Relaxed structures from a DFT study of randomly placed H atoms on N sites in TaN (Fm-3m); 12.0 per 100 lattice sites, or 24% of the N sites

They can include metastable forms, forms that only their symmetry keeps from distorting, and reference structures, such as a clean host or a free molecule. Many lattices were held, and may come from another functional. Learned potentials proposed many of the starting structures, and made any amorphous part.

A periodic cell (25 H, 79 N and 104 Ta atoms), relaxed in PBEsol with the lattice free:
208
Lattice="10.8679 6.4975 0.0168 -6.5573 8.7074 -6.5415 -4.3419 6.5168 10.8545" pbc="T T T"
Ta -6.511 8.7 -6.511
Ta 4.298 13.056 -4.462
Ta -0.212 8.707 -4.377
H -2.263 8.758 -4.371
Ta -2.213 10.814 -4.41
Ta 2.157 10.923 -4.444
Ta -0.016 13.152 -4.389
Ta 2.081 15.258 -4.378
N -4.402 6.492 -4.348
Ta -4.389 8.728 -4.347
N -4.459 10.92 -4.291
N -0.016 10.924 -4.262
N -2.247 13.047 -4.314
N 4.281 15.204 -4.313
N 2.157 13.089 -4.239
Ta 0.123 6.495 -2.275
Ta 2.134 8.63 -2.316
Ta -2.267 8.716 -2.292
N -4.348 13.067 -2.26
Ta -0.041 15.278 -2.268
Ta 2.039 17.373 -2.269
Ta -2.339 4.341 -2.163
Ta -4.349 6.507 -2.152
N -2.105 6.514 -2.197
Ta -6.399 8.715 -2.162
N -0.081 8.683 -2.195
N 4.303 8.672 -2.17
N 2.221 10.818 -2.228
N -6.6 10.882 -2.206
N -2.174 10.875 -2.221
N 4.32 13.027 -2.223
N -0.058 13.078 -2.21
N 2.226 15.196 -2.154
N -0.133 4.318 -2.147
H -4.363 8.765 -2.124
Ta 6.506 8.76 -2.08
Ta -4.368 10.843 -2.117
H 6.483 10.838 -2.138
Ta 4.46 10.861 -2.118
Ta -2.218 12.999 -2.135
N 2.292 6.514 -2.046
Ta 0.013 10.874 -2.032
Ta 2.112 13.018 -2.029
N 2.274 4.336 -0.094
N -0.123 6.543 -0.115
N -2.14 8.647 -0.096
N 2.194 8.686 -0.05
N -0.067 15.162 -0.053
Ta -0.068 17.376 -0.13
Ta 2.2 2.179 0.034
Ta 0.063 4.29 0.037
Ta 4.459 4.275 0.035
H 6.518 4.335 0.03
N -2.11 4.386 -0.014
N -4.55 6.534 0.026
Ta -2.338 6.503 -0.011
N 4.271 6.473 0.004
Ta 6.517 6.53 -0.019
N 8.759 6.505 0.022
Ta -4.331 8.706 -0.038
Ta 4.399 8.695 0.038
Ta 8.708 8.71 -0.001
Ta -0.002 8.797 -0.016
Ta -6.419 10.833 -0.01
H -4.384 10.758 -0.029
Ta -2.158 10.862 -0.027
H -0.006 10.876 0.01
Ta 2.07 10.907 0.027
N 4.266 10.858 0.026
Ta 6.504 10.87 0.013
N -6.582 13.017 0.027
Ta -4.39 13.049 -0.027
Ta 0.017 12.985 -0.003
H 2.101 13.025 0.014
Ta 4.124 13.023 0.013
N -2.162 13.077 -0.001
Ta 2.093 15.133 0.026
Ta -2.234 15.232 -0.032
N 4.321 15.178 -0.011
H -4.313 15.318 0.022
N 2.18 17.403 -0.042
H -0.062 2.159 0.079
Ta 2.078 6.491 0.13
H 6.5 8.72 0.076
Ta 0.106 6.492 2.043
Ta 2.102 4.375 2.098
Ta 6.523 8.676 2.129
Ta -2.235 8.821 2.097
H -2.186 10.815 2.106
Ta -0.078 10.85 2.11
Ta -4.298 10.862 2.089
N -8.744 12.905 2.138
N -4.477 13.035 2.123
Ta -2.24 12.977 2.132
Ta 2.13 13.041 2.108
Ta -6.649 13.162 2.143
Ta -4.286 15.213 2.077
H 2.163 15.151 2.127
Ta 4.165 15.183 2.112
H -2.235 15.311 2.089
Ta 2.141 17.185 2.139
Ta -2.179 17.334 2.057
N -0.001 17.392 2.098
Ta -0.13 2.176 2.155
Ta -2.274 4.309 2.156
N -0.099 4.358 2.237
Ta -4.338 6.36 2.151
N -2.125 6.55 2.187
Ta 4.448 6.568 2.151
H 6.534 6.571 2.173
N -4.426 8.614 2.22
N -0.008 8.649 2.182
Ta 2.222 8.626 2.219
H 4.413 8.66 2.189
H 8.639 8.678 2.189
N 2.153 10.849 2.202
Ta 4.402 10.758 2.185
H 6.49 10.776 2.194
N -6.511 10.92 2.187
N -0.065 13.035 2.218
N 4.339 12.973 2.228
Ta 0.011 15.198 2.161
N -6.476 15.262 2.187
N 2.289 6.475 2.31
Ta 0.006 19.58 2.29
Ta -2.207 10.85 4.129
Ta -2.212 15.181 4.139
Ta 2.12 15.151 4.225
N -2.211 17.355 4.224
N -4.388 6.498 4.323
N -0.009 6.483 4.255
N 4.35 6.451 4.349
H 2.188 8.623 4.346
N -2.154 8.685 4.269
H 6.51 8.667 4.269
Ta 2.173 10.65 4.345
Ta -6.537 10.761 4.344
Ta 6.505 10.785 4.3
N -4.394 10.906 4.276
N -0.002 10.904 4.311
N 2.133 12.857 4.272
N -6.525 13.005 4.304
Ta -8.763 13.105 4.313
Ta -4.254 13.081 4.268
N 4.328 15.17 4.254
N -4.403 15.276 4.278
N -0.043 15.385 4.315
Ta -4.392 17.487 4.35
H 0.039 19.618 4.348
Ta 0.079 4.339 4.422
N -2.125 4.354 4.352
Ta 0.065 8.638 4.383
Ta 4.345 8.652 4.353
N 4.329 10.914 4.351
N -2.106 13.01 4.381
Ta 4.246 13.088 4.441
Ta 0.021 13.169 4.413
Ta -6.587 15.237 4.358
H -8.712 15.268 4.387
H -6.527 17.398 4.362
N 2.156 17.383 4.398
Ta -0.03 17.568 4.358
Ta -2.195 19.554 4.351
Ta -2.17 6.535 4.47
Ta 2.181 6.562 4.458
Ta -4.367 8.72 4.458
N -2.328 15.293 6.319
N -2.169 10.882 6.36
N -4.38 13.028 6.408
Ta 2.22 13.114 6.42
Ta 4.412 15.21 6.441
Ta -2.189 4.472 6.523
H -2.162 6.546 6.509
Ta -0.003 6.483 6.521
Ta -4.196 6.556 6.487
H 0.012 8.635 6.48
H 4.428 8.633 6.491
Ta -2.097 8.65 6.499
Ta -0.011 10.673 6.515
Ta 4.35 10.679 6.495
Ta -4.329 10.818 6.523
N -6.521 10.966 6.506
Ta -6.585 13.209 6.48
Ta -0.11 15.111 6.464
N 2.15 15.217 6.536
N -0.025 17.343 6.547
Ta 2.159 8.698 6.554
N 2.169 10.899 6.568
N 6.512 10.865 6.56
N 0.025 12.868 6.56
N 4.428 12.93 6.592
Ta -2.173 13.116 6.585
N -4.281 8.686 6.73
Ta 2.159 17.332 6.67
Ta -2.258 10.91 8.582
N 2.188 13.101 8.624
N -4.399 6.531 8.671
Ta -2.179 6.522 8.691
N -2.169 8.721 8.69
Ta -0.005 8.67 8.659
N 2.177 8.701 8.703
N -0.038 10.841 8.698
N 4.391 10.833 8.692
Ta 0.105 12.99 8.724
N 4.383 15.186 8.654
Ta 2.196 10.894 8.802
Ta 4.273 13.017 8.753
Ta -4.297 8.669 8.906

A periodic cell (25 H, 79 N and 104 Ta atoms), relaxed in PBEsol with the lattice free:
208
Lattice="-10.8649 -0.0008 -6.526 -4.3565 8.6847 8.7202 4.3543 8.6778 -8.7143" pbc="T T T"
Ta -4.361 8.597 -13.023
N -6.593 8.659 -13.016
N -6.509 6.514 -10.953
N -8.675 4.396 -10.877
Ta -6.373 8.691 -10.864
H -4.292 8.685 -10.868
Ta -2.198 8.661 -10.888
N -8.623 8.801 -10.892
Ta -4.329 10.819 -10.868
Ta -8.672 6.59 -10.773
Ta -4.342 6.642 -10.844
N 0.022 8.679 -10.789
N -6.507 10.887 -10.831
Ta -8.681 13.053 -8.911
Ta -4.315 8.725 -8.841
Ta -8.516 4.3 -8.715
H -6.472 4.305 -8.712
Ta -6.511 6.359 -8.701
N -8.736 6.465 -8.667
N -4.311 6.51 -8.673
N -6.567 8.595 -8.709
Ta -8.825 8.662 -8.724
N -2.178 8.688 -8.704
N 2.179 8.737 -8.699
Ta -2.147 10.836 -8.707
N -8.797 10.862 -8.729
N -4.4 10.884 -8.682
N -6.431 13.02 -8.683
Ta -6.608 10.833 -8.63
Ta -2.106 6.519 -8.545
Ta -0.039 8.65 -8.53
Ta -6.53 4.361 -6.67
N -8.739 13.056 -6.726
Ta -8.62 6.548 -6.576
Ta -6.617 8.691 -6.581
N -4.376 8.691 -6.585
N 2.243 10.855 -6.573
Ta -2.109 13.03 -6.552
N -6.531 15.133 -6.609
N -6.498 2.18 -6.498
N -8.733 4.306 -6.511
N -4.318 4.335 -6.475
Ta -2.107 4.426 -6.536
N -10.815 6.452 -6.507
Ta -4.161 6.528 -6.5
H -2.124 6.533 -6.507
Ta 0.022 6.496 -6.511
N 2.184 6.488 -6.454
N -8.761 8.727 -6.482
Ta -2.16 8.681 -6.503
Ta 2.033 8.66 -6.54
H -0.018 8.771 -6.475
N -6.267 10.815 -6.514
Ta 0.028 10.836 -6.537
N -10.808 10.895 -6.512
Ta -8.545 10.894 -6.541
Ta -4.092 10.854 -6.503
H -2.059 10.925 -6.464
Ta -6.62 12.929 -6.486
N -4.36 13.031 -6.55
Ta -10.851 13.165 -6.508
H -10.841 15.182 -6.529
Ta -8.743 15.217 -6.494
Ta -10.818 17.294 -6.475
N -10.84 2.084 -6.42
Ta -8.677 2.092 -6.401
N -6.389 6.533 -6.449
Ta -0.022 4.328 -4.459
Ta -8.679 12.961 -4.498
Ta -10.873 15.173 -4.469
N -4.313 2.177 -4.432
N -10.847 4.318 -4.416
N -6.534 4.32 -4.434
N -8.703 6.391 -4.395
Ta -10.884 6.508 -4.358
N -4.374 6.54 -4.364
N -6.471 8.671 -4.379
H -2.09 8.68 -4.36
Ta 0.021 8.675 -4.355
Ta -6.602 10.844 -4.415
N -4.386 10.934 -4.379
Ta -2.12 10.861 -4.376
N 0.045 10.887 -4.354
Ta 2.179 11.062 -4.394
N -2.116 13.032 -4.356
Ta 0.1 13.09 -4.413
Ta -4.35 13.175 -4.352
Ta -10.693 2.131 -4.297
H -8.65 2.102 -4.334
Ta -6.528 2.142 -4.32
Ta -8.657 4.147 -4.301
N -2.232 4.318 -4.34
Ta -4.41 4.368 -4.258
Ta -2.154 6.509 -4.344
N 0.04 6.48 -4.327
Ta -8.745 8.66 -4.285
Ta -4.197 8.7 -4.343
Ta -10.92 10.673 -4.335
N -8.777 10.82 -4.335
N -10.895 12.95 -4.294
N -6.512 13.041 -4.34
N -8.677 15.117 -4.274
Ta -6.478 15.217 -4.327
H -4.396 15.24 -4.342
Ta -6.541 6.507 -4.208
H -10.88 8.652 -4.245
N -2.356 2.232 -2.265
N 0.133 4.407 -2.269
H -0.004 8.683 -2.291
N -8.684 13.05 -2.256
Ta -4.367 15.197 -2.312
Ta -4.537 2.175 -2.2
N -8.753 4.33 -2.153
Ta -6.52 4.312 -2.2
Ta -10.943 4.413 -2.196
Ta -2.103 4.429 -2.157
Ta -13.035 6.546 -2.172
H -10.906 6.524 -2.185
Ta -8.734 6.518 -2.182
Ta -4.435 6.462 -2.203
H -2.151 6.516 -2.23
Ta -0.062 6.578 -2.155
Ta -6.616 8.603 -2.155
N -4.385 8.635 -2.194
Ta -10.876 8.659 -2.172
H -8.727 8.65 -2.163
Ta -2.168 8.655 -2.165
N -10.908 10.846 -2.183
N -6.438 10.769 -2.248
Ta -4.209 10.804 -2.233
H -2.149 10.843 -2.198
Ta -0.104 10.8 -2.185
Ta -6.528 12.934 -2.179
Ta -2.215 12.887 -2.183
N -0.014 13.012 -2.215
N -2.191 15.149 -2.165
H -6.561 2.09 -2.146
Ta -0.118 2.234 -2.066
N -4.288 4.302 -2.096
H -6.623 6.534 -2.133
Ta -8.715 10.802 -2.146
N -4.382 12.999 -2.114
N -6.531 15.144 -2.069
Ta -10.837 13.024 -2.011
Ta -0.005 15.233 -2.03
Ta -10.878 6.511 -0.16
Ta -2.196 10.812 -0.158
Ta -2.099 2.226 -0.097
Ta -0.08 4.258 -0.108
Ta -8.722 8.726 -0.068
Ta -4.295 8.759 -0.051
Ta -6.697 10.848 -0.07
N -4.266 15.199 -0.068
N -4.292 2.133 -0.041
H -6.49 4.34 0.031
Ta -4.392 4.322 0.035
N -2.255 4.349 0.017
Ta -8.515 4.355 -0.019
Ta -6.525 6.417 -0.019
N -13.043 6.533 0.012
Ta -2.171 6.489 0.048
N -4.341 6.559 -0.015
N -2.185 8.647 0.008
Ta -0.037 8.662 0.023
N -13.081 10.84 0.035
H -8.752 10.829 -0.008
Ta -10.839 10.916 0.007
N -4.461 10.893 -0.008
Ta -8.756 12.976 0.005
N -6.549 13.037 -0.013
N -2.154 13.019 -0.002
Ta -2.035 15.229 0.028
N -8.716 6.528 0.085
N -6.502 8.645 0.071
N -10.897 8.705 0.066
Ta -4.332 13.05 0.12
Ta -13.052 8.673 0.226
Ta -8.701 10.832 2.006
N -2.206 10.779 2.044
N -8.735 8.692 2.148
N -4.308 8.738 2.087
N -6.545 10.923 2.115
H -4.352 4.386 2.184
Ta -2.179 4.371 2.178
N -6.489 6.538 2.151
Ta -4.299 6.498 2.183
H -2.183 6.528 2.239
Ta -2.106 8.589 2.21
H -13.027 8.664 2.244
Ta -4.363 10.985 2.193
H -4.348 13.039 2.201
Ta -2.293 12.981 2.2
Ta -8.714 6.553 2.336
Ta -10.95 8.665 2.283
Ta -6.498 8.723 2.308
Ta -4.455 8.704 4.25
H -2.182 4.41 4.301
Ta -6.427 10.796 4.314
Ta -2.217 10.886 4.251
Ta -6.704 6.552 4.367
N -4.431 6.567 4.424
Ta -8.832 8.627 4.389
H -10.899 8.7 4.365
N -6.672 8.683 4.473
N -2.226 8.718 4.454
N -4.303 10.853 4.457
N -4.303 8.742 6.483
Ta -6.447 8.721 6.592

A periodic cell (25 H, 79 N and 104 Ta atoms), relaxed in PBEsol with the lattice free:
208
Lattice="-0.0181 -8.6844 8.6983 -4.3526 8.6823 8.7053 -13.0582 -2.1853 -2.1615" pbc="T T T"
Ta -10.991 -2.238 -0.061
N -8.74 -2.126 -0.03
Ta -4.369 -0.026 0.006
Ta -6.499 -2.222 0.107
N -13.208 -2.147 0.121
N -10.897 -0.017 0.094
N -13.112 -4.42 2.047
N -10.777 -2.226 2.11
N -2.096 -2.21 2.125
N -13.087 -0.067 2.124
Ta -4.359 1.989 2.149
Ta -10.913 -4.469 2.18
N -8.709 -4.421 2.163
Ta -6.491 -4.328 2.175
Ta -8.571 -2.211 2.219
H -6.487 -2.165 2.186
Ta -4.345 -2.159 2.171
N -8.734 -0.012 2.203
Ta -6.519 -0.027 2.199
H -4.409 -0.024 2.163
Ta -2.329 -0.036 2.188
N -10.963 2.148 2.216
Ta -13.191 2.152 2.221
N -6.525 2.15 2.199
N -2.189 2.172 2.204
Ta -13 -2.266 2.328
Ta -10.948 -0.011 2.31
Ta -10.872 -6.523 4.199
Ta -12.997 -4.254 4.249
Ta -2.213 -2.172 4.25
N -13.069 -6.499 4.344
Ta -8.593 -4.293 4.302
Ta -11.013 -2.215 4.282
Ta -4.364 -0.028 4.253
N -8.771 2.132 4.313
N -8.723 -6.495 4.429
Ta -6.568 -6.513 4.358
N -10.785 -4.364 4.421
H -6.505 -4.361 4.352
N -2.189 -4.397 4.385
Ta -4.454 -4.327 4.355
N -8.768 -2.152 4.388
Ta -6.488 -2.161 4.37
N -10.669 -0.101 4.405
N -15.19 -0.048 4.356
Ta -8.488 -0.02 4.377
Ta -12.94 0.082 4.363
H -6.448 0.051 4.353
N -2.163 0.057 4.384
Ta -10.983 2.031 4.381
Ta -15.251 2.154 4.39
Ta -6.514 2.153 4.381
N -4.328 2.178 4.365
N -13.111 2.319 4.374
Ta -2.18 2.289 4.366
N -10.863 4.304 4.372
Ta -8.582 4.278 4.388
H -6.562 4.287 4.373
Ta -13.098 -8.706 4.496
N -4.347 -2.179 4.483
N -13.141 -2.08 4.555
Ta -6.551 -4.328 6.393
N -4.349 -0.017 6.44
H -13.118 -8.663 6.526
Ta -4.378 -6.685 6.519
Ta -13.133 -6.581 6.55
N -10.93 -6.513 6.453
N -2.202 -6.489 6.502
N -13.038 -4.384 6.465
N -8.708 -4.39 6.512
N -4.37 -4.438 6.525
Ta -8.72 -2.254 6.54
N -2.131 -2.189 6.5
N -10.889 -2.143 6.501
N -6.516 -2.127 6.533
Ta -15.334 0.045 6.528
Ta -10.91 0.03 6.49
Ta -6.488 0.07 6.488
Ta -13.19 2.14 6.53
Ta -8.673 2.146 6.549
H -6.521 2.128 6.549
H -15.253 2.179 6.533
N -10.927 2.202 6.53
Ta -6.546 4.219 6.517
N -8.721 4.43 6.535
N -4.37 4.379 6.519
Ta -13.07 -10.751 6.586
Ta -11.06 -8.685 6.575
N -8.798 -8.672 6.555
N -6.549 -6.492 6.552
Ta -10.869 -4.33 6.644
N -15.192 -2.159 6.551
N -8.713 -0.06 6.587
Ta -2.213 -0.066 6.565
N -13.107 -0.047 6.577
Ta -4.392 2.179 6.561
Ta -15.272 4.267 6.573
N -13.067 4.349 6.564
N -6.569 6.424 6.586
N -10.853 6.503 6.599
Ta -8.731 -6.505 6.687
Ta -2.209 -4.318 6.68
Ta -4.326 -2.191 6.703
Ta -10.88 4.346 6.695
Ta -13.047 -2.214 6.765
Ta -13.09 -8.702 8.595
Ta -17.243 4.427 8.608
N -4.403 6.554 8.607
N -6.586 -8.695 8.675
N -2.18 -8.593 8.658
Ta -8.742 -8.523 8.725
Ta -10.844 -6.482 8.706
H -8.763 -6.496 8.727
Ta -6.72 -6.478 8.705
N -4.454 -6.516 8.688
Ta -2.168 -6.422 8.709
Ta -13.039 -4.391 8.735
H -10.863 -4.356 8.743
Ta -8.786 -4.39 8.732
N -6.544 -4.331 8.699
Ta -4.314 -4.292 8.727
H -2.19 -4.326 8.709
Ta -15.186 -2.278 8.732
Ta -10.905 -2.261 8.734
N -8.642 -2.161 8.705
Ta -6.367 -2.182 8.721
Ta -2.146 -2.194 8.721
N -15.257 -0.091 8.703
N -10.888 -0.017 8.685
N -6.52 -0.021 8.716
Ta -4.341 0.015 8.689
Ta -15.271 2.133 8.716
N -13.042 2.129 8.689
H -8.752 2.129 8.69
Ta -10.811 2.222 8.724
Ta -6.536 2.154 8.673
H -4.318 2.185 8.709
Ta -8.766 4.243 8.702
N -15.032 4.294 8.738
H -10.813 4.325 8.69
Ta -4.337 4.285 8.682
Ta -12.861 4.377 8.747
N -6.536 4.408 8.698
N -8.701 6.425 8.677
Ta -6.579 6.6 8.712
N -13.036 -6.541 8.75
H -4.333 -2.253 8.757
H -13.057 -2.204 8.779
Ta -13.063 -0.099 8.794
Ta -8.707 0.061 8.795
Ta -8.741 -6.489 10.764
Ta -15.251 -4.389 10.787
Ta -10.866 -4.371 10.773
Ta -4.265 -2.167 10.805
Ta -10.908 -0.007 10.843
Ta -8.69 2.123 10.846
N -6.524 2.153 10.848
Ta -4.353 2.223 10.757
N -4.397 -4.44 10.891
N -13.047 -4.348 10.923
Ta -2.207 -4.334 10.908
N -8.729 -4.237 10.913
N -15.358 -2.183 10.907
Ta -13.073 -2.187 10.912
N -10.88 -2.211 10.894
N -6.497 -2.193 10.892
H -2.219 -2.196 10.884
Ta -8.719 -2.005 10.907
Ta -15.181 0.02 10.873
H -13.116 -0.023 10.876
H -8.723 0.025 10.888
Ta -6.617 -0.017 10.942
N -4.369 0.032 10.865
Ta -17.3 2.112 10.889
H -15.218 2.118 10.877
Ta -13.126 2.062 10.875
N -10.925 2.201 10.905
N -8.653 4.324 10.893
Ta -6.496 4.294 10.897
N -4.372 4.433 10.87
Ta -6.58 -4.356 10.977
N -4.383 -2.18 12.938
N -15.303 -4.337 13.012
Ta -4.374 -4.316 13.046
H -2.209 -4.31 12.984
Ta -15.109 -2.159 13.047
N -8.799 -2.244 13.044
Ta -10.967 -2.136 13.029
H -10.885 -0.042 13.023
Ta -8.764 0 13.042
H -6.598 0.001 13.045
Ta -4.54 -0.043 13.049
Ta -6.573 2.006 13.042
N -8.736 2.215 13.033
Ta -13.069 -4.182 13.074
Ta -6.577 -2.216 13.092
H -13.064 -2.107 13.075
N -15.258 0.006 13.094
Ta -13.066 -0.005 13.058
N -4.368 2.137 13.067
Ta -13.036 -2.142 15.089
Ta -4.471 -2.136 15.111
H -8.841 0 15.097
N -15.206 -2.204 15.187
Ta -8.707 -2.02 15.179
Ta -10.883 -0.012 15.163
Ta -6.586 -0.003 15.164
N -4.331 0.006 15.257
